Relaxed structures: P42/nmc HfO2(001) on I222 Ag2BaSnS4(001)

4 cells of HfO2(001) on 1 of Ag2BaSnS4(001), with [010] along [100]; the film is strained by +0.3% and −4.0% in the plane and +1.1% along its normal. The learned potential PET-MAD placed the film on the substrate, for up to three pairs of terminations. DFT then relaxed up to 6 Å on each side of the interface, with the rest of the substrate held and the rest of the film rigid, and the same atoms of each slab alone.

The interface (12 Ag, 6 Ba, 28 Hf, 56 O, 24 S and 6 Sn atoms), relaxed in r2SCAN+rVV10:
132
Lattice="6.8451 0 0 0 7.1502 0 0 0 56" pbc="T T F"
Ag 6.836 0.015 6.925
S 4.918 1.414 6.856
S 1.908 5.763 6.855
Sn 3.416 0.009 8.102
Ba 0.001 3.582 8.365
S 2.076 1.412 9.571
S 4.763 5.752 9.559
Ag 6.844 0.006 9.882
Ag 3.42 3.58 10.692
S 5.463 2.164 10.918
S 1.377 4.994 10.92
Ba 3.423 0 12.276
Sn 0 3.575 12.276
S 1.39 2.184 13.655
S 5.455 4.966 13.655
Ag 3.423 3.575 13.799
Ag 0 0 14.797
S 4.813 1.391 14.942
S 2.032 5.759 14.942
Sn 3.423 0 16.32
Ba 0 3.575 16.32
S 2.032 1.391 17.699
S 4.813 5.759 17.699
Ag 0 0 17.844
Ag 3.423 3.575 18.842
S 5.455 2.184 18.986
S 1.39 4.966 18.986
Ba 3.423 0 20.365
Sn 0 3.575 20.365
S 1.39 2.184 21.744
S 5.455 4.966 21.744
Ag 3.423 3.575 21.889
Ag 0 0 22.886
S 4.813 1.391 23.031
S 2.032 5.759 23.031
Sn 3.423 0 24.41
Ba 0 3.575 24.41
S 1.983 1.314 25.82
S 4.789 5.724 25.765
Ag 6.804 7.089 25.969
Ag 3.382 3.524 26.572
S 5.393 2.178 26.88
S 1.529 4.89 27.382
Sn 6.688 3.487 28.441
Ba 3.39 0.391 28.854
Ag 3.2 4.207 29.314
S 5.523 5.321 29.39
S 0.549 1.675 29.765
O 1.872 4.077 31.201
O 2.065 0.223 31.337
O 4.609 3.118 31.257
O 4.834 7.012 31.34
Hf 1.76 2.215 32.048
Hf 5.063 5.022 31.955
Hf 5.112 1.52 32.342
Hf 1.75 5.727 32.357
O 6.706 5.327 32.99
O 0.166 1.701 33.091
O 3.556 5.362 33.201
O 3.28 1.713 33.267
O 5.159 3.495 33.894
O 1.704 3.723 33.858
O 5.157 0.239 34.026
O 1.69 6.891 34.098
Hf 3.446 3.969 34.916
Hf 6.838 3.998 34.902
Hf 0.027 0.424 34.988
Hf 3.406 0.399 34.978
O 0.049 2.208 35.915
O 3.476 5.733 35.946
O 6.793 5.748 35.919
O 3.398 2.178 35.951
O 1.708 0.405 36.538
O 5.154 0.422 36.544
O 1.717 4.001 36.494
O 5.143 3.966 36.496
Hf 1.72 2.199 37.525
Hf 5.142 2.199 37.525
Hf 1.72 5.774 37.525
Hf 5.142 5.774 37.525
O 0.008 2.197 38.608
O 3.431 2.197 38.608
O 0.008 5.772 38.608
O 3.431 5.772 38.608
O 1.72 0.41 39.077
O 5.142 0.41 39.077
O 1.72 3.986 39.077
O 5.142 3.986 39.077
Hf 0.008 0.41 40.16
Hf 3.431 0.41 40.16
Hf 0.008 3.985 40.16
Hf 3.431 3.985 40.16
O 0.009 2.197 41.187
O 3.432 2.197 41.187
O 0.009 5.773 41.187
O 3.432 5.773 41.187
O 1.719 0.411 41.709
O 5.141 0.411 41.709
O 1.719 3.986 41.709
O 5.141 3.986 41.709
Hf 1.72 2.199 42.735
Hf 5.142 2.199 42.735
Hf 1.72 5.774 42.735
Hf 5.142 5.774 42.735
O 0.008 2.199 43.797
O 3.431 2.199 43.797
O 0.008 5.774 43.797
O 3.431 5.774 43.797
O 1.72 0.411 44.353
O 5.143 0.411 44.353
O 1.72 3.986 44.353
O 5.143 3.986 44.353
Hf 0.007 0.404 45.406
Hf 3.43 0.404 45.406
Hf 0.007 3.979 45.406
Hf 3.43 3.979 45.406
O 0.019 2.192 46.373
O 3.442 2.192 46.373
O 0.019 5.768 46.373
O 3.442 5.768 46.373
O 1.732 0.405 47.09
O 5.155 0.405 47.09
O 1.732 3.98 47.09
O 5.155 3.98 47.09
Hf 1.729 2.192 48.02
Hf 5.152 2.192 48.02
Hf 1.729 5.767 48.02
Hf 5.152 5.767 48.02
O 0.019 2.194 49.03
O 3.441 2.194 49.03
O 0.019 5.769 49.03
O 3.441 5.769 49.03

The strained slab of P42/nmc HfO2(001) alone (28 Hf and 56 O atoms), relaxed in r2SCAN+rVV10:
84
Lattice="6.8451 0 0 0 7.1502 0 0 0 32" pbc="T T F"
O 1.724 0.467 7.139
O 5.147 1.396 7.114
O 1.721 4.042 7.139
O 5.146 4.971 7.114
Hf 5.148 3.205 8.02
Hf 5.147 6.78 8.02
Hf 1.724 2.222 8.064
Hf 1.724 5.797 8.064
O 0.017 2.763 8.982
O 3.432 2.765 8.98
O 0.017 6.34 8.981
O 3.432 6.34 8.981
O 5.147 0.786 9.845
O 5.148 4.362 9.845
O 1.726 1.009 9.874
O 1.725 4.584 9.874
Hf 0.024 0.432 10.822
Hf 3.427 0.432 10.823
Hf 0.024 4.007 10.823
Hf 3.427 4.007 10.822
O 0.007 2.24 11.81
O 3.445 2.24 11.809
O 0.007 5.815 11.809
O 3.445 5.815 11.809
O 1.726 0.427 12.389
O 5.149 0.435 12.395
O 1.726 4.002 12.389
O 5.149 4.011 12.395
Hf 1.729 2.219 13.399
Hf 5.152 2.219 13.399
Hf 1.729 5.795 13.399
Hf 5.152 5.795 13.399
O 0.018 2.218 14.481
O 3.44 2.218 14.481
O 0.018 5.793 14.481
O 3.44 5.793 14.481
O 1.729 0.431 14.95
O 5.152 0.431 14.95
O 1.729 4.006 14.95
O 5.152 4.006 14.95
Hf 0.018 0.43 16.033
Hf 3.44 0.43 16.033
Hf 0.018 4.005 16.033
Hf 3.44 4.005 16.033
O 0.018 2.218 17.061
O 3.441 2.218 17.061
O 0.018 5.793 17.061
O 3.441 5.793 17.061
O 1.728 0.431 17.582
O 5.151 0.431 17.582
O 1.728 4.007 17.582
O 5.151 4.007 17.582
Hf 1.729 2.219 18.608
Hf 5.152 2.219 18.608
Hf 1.729 5.795 18.608
Hf 5.152 5.795 18.608
O 0.018 2.22 19.671
O 3.44 2.22 19.671
O 0.018 5.795 19.671
O 3.44 5.795 19.671
O 1.73 0.432 20.226
O 5.152 0.432 20.226
O 1.73 4.007 20.226
O 5.152 4.007 20.226
Hf 0.017 0.425 21.279
Hf 3.439 0.425 21.279
Hf 0.017 4 21.279
Hf 3.439 4 21.279
O 0.029 2.213 22.246
O 3.451 2.213 22.246
O 0.029 5.788 22.246
O 3.451 5.788 22.246
O 1.741 0.425 22.963
O 5.164 0.425 22.963
O 1.741 4 22.963
O 5.164 4 22.963
Hf 1.738 2.213 23.894
Hf 5.161 2.213 23.894
Hf 1.738 5.788 23.894
Hf 5.161 5.788 23.894
O 0.028 2.214 24.903
O 3.451 2.214 24.903
O 0.028 5.789 24.903
O 3.451 5.789 24.903
